Relaxed surfaces of SiO2 (P42/mnm)

Miller indices refer to the conventional cell with roughly a = 4.2 Å, c = 2.7 Å. A slab's termination, or an adsorbate's site, needn't be the most stable one. Unless it was free, the lattice is the bulk crystal's, which may come from another functional.

A (100) slab (16 O and 8 Si atoms), relaxed in r2SCAN:
24
Lattice="2.6689 0 0 0 4.1853 0 0 0 29.9914" pbc="T T F"
O 1.334 3.588 6.783
Si 0 4.064 7.689
O 1.334 0.905 8.431
O 0 2.925 8.978
Si 1.334 2.063 9.759
O 0 1.254 10.567
O 1.334 3.345 11.05
Si 0 4.159 11.856
O 1.334 0.789 12.665
O 0 2.881 13.14
Si 1.334 2.068 13.949
O 0 1.255 14.759
O 1.334 3.348 15.232
Si 0 4.161 16.042
O 1.334 0.788 16.851
O 0 2.882 17.327
Si 1.334 2.067 18.135
O 0 1.252 18.942
O 1.334 3.347 19.424
Si 0 4.156 20.232
O 1.334 0.832 21.014
O 0 2.997 21.561
Si 1.334 1.972 22.302
O 0 1.496 23.208

A (110) slab (20 O and 10 Si atoms), relaxed in r2SCAN:
30
Lattice="2.6689 0 0 0 5.9189 0 0 0 27.853" pbc="T T F"
O 0 0 6.819
Si 1.334 0 7.812
O 1.334 1.868 7.884
O 1.334 4.051 7.884
Si 0 2.959 8.153
O 0 0 9.13
O 0 2.959 9.84
Si 0 0 10.893
O 1.334 1.163 10.957
Si 1.334 2.959 11.016
O 1.334 4.756 10.957
O 0 2.959 12.125
O 0 0 12.77
Si 1.334 0 13.926
O 1.334 1.818 13.926
Si 0 2.959 13.926
O 1.334 4.101 13.926
O 0 0 15.083
O 0 2.959 15.728
Si 1.334 2.959 16.837
O 1.334 1.163 16.896
O 1.334 4.756 16.896
Si 0 0 16.96
O 0 2.959 18.013
O 0 0 18.723
Si 0 2.959 19.7
Si 1.334 0 20.041
O 1.334 1.868 19.969
O 1.334 4.051 19.969
O 0 0 21.034

A (310) slab (32 O and 16 Si atoms), relaxed in r2SCAN with the first 20 atoms held:
48
Lattice="2.6689 0 0 0 13.235 0 0 0 25.8477" pbc="T T F"
O 1.334 1.621 10.83
O 0 12.722 11.047
Si 0 2.647 11.344
Si 1.334 9.264 11.344
O 0 5.807 11.641
O 1.334 3.673 11.857
O 1.334 10.885 12.154
O 0 8.751 12.37
Si 1.334 5.294 12.667
Si 0 11.911 12.667
O 0 1.837 12.964
O 1.334 12.938 13.18
O 1.334 6.915 13.477
O 0 4.781 13.694
Si 1.334 1.323 13.991
Si 0 7.941 13.991
O 0 11.101 14.288
O 1.334 8.967 14.504
O 1.334 2.944 14.801
O 0 0.81 15.017
O 1.334 0.331 6.715
Si 0 1.133 7.382
O 1.334 2.311 7.723
O 0 4.469 7.662
O 1.334 9.747 8.039
Si 1.334 3.903 8.478
Si 0 10.502 8.737
O 0 0.524 9.007
O 1.334 11.678 9.152
O 1.334 5.779 9.402
O 0 3.455 9.734
Si 1.334 0.004 10.018
Si 0 6.551 10.108
O 0 9.778 10.319
O 1.334 7.7 10.464
Si 0 3.974 15.314
Si 1.334 10.458 15.394
O 0 7.192 15.608
O 1.334 4.995 15.818
O 0 10.098 16.349
O 1.334 12.262 16.336
Si 0 0.059 16.534
Si 1.334 6.526 16.647
O 0 3.216 16.94
O 1.334 0.992 17.317
O 0 6.343 17.667
Si 1.334 2.6 18.041
O 0 2.493 19.052

A (210) slab (24 O and 12 Si atoms), relaxed in r2SCAN with the first 16 atoms held:
36
Lattice="2.6689 0 0 0 9.3586 0 0 0 25.4661" pbc="T T F"
O 1.334 2.655 10.603
O 0 6.914 10.813
Si 0 3.743 10.966
O 0 0.573 11.119
O 1.334 4.832 11.329
Si 1.334 6.551 11.902
O 1.334 8.27 12.475
O 0 3.17 12.685
Si 0 0 12.838
O 0 6.188 12.991
O 1.334 1.089 13.201
Si 1.334 2.808 13.774
O 1.334 4.526 14.347
O 0 8.786 14.557
Si 0 5.615 14.71
O 0 2.445 14.863
O 1.334 0.809 6.721
O 0 5.035 7.067
Si 0 1.708 7.257
O 1.334 2.911 7.439
Si 1.334 4.612 7.963
O 1.334 6.569 8.609
O 0 1.306 8.957
Si 0 7.453 9.198
O 0 4.312 9.262
O 1.334 8.627 9.388
Si 1.334 0.976 10.038
O 1.334 6.667 15.042
Si 1.334 8.296 15.735
O 1.334 0.832 16.401
O 0 5.049 16.421
Si 0 1.899 16.468
O 0 8.035 16.723
O 1.334 2.908 17.12
Si 1.334 4.629 17.594
O 0 4.653 18.616
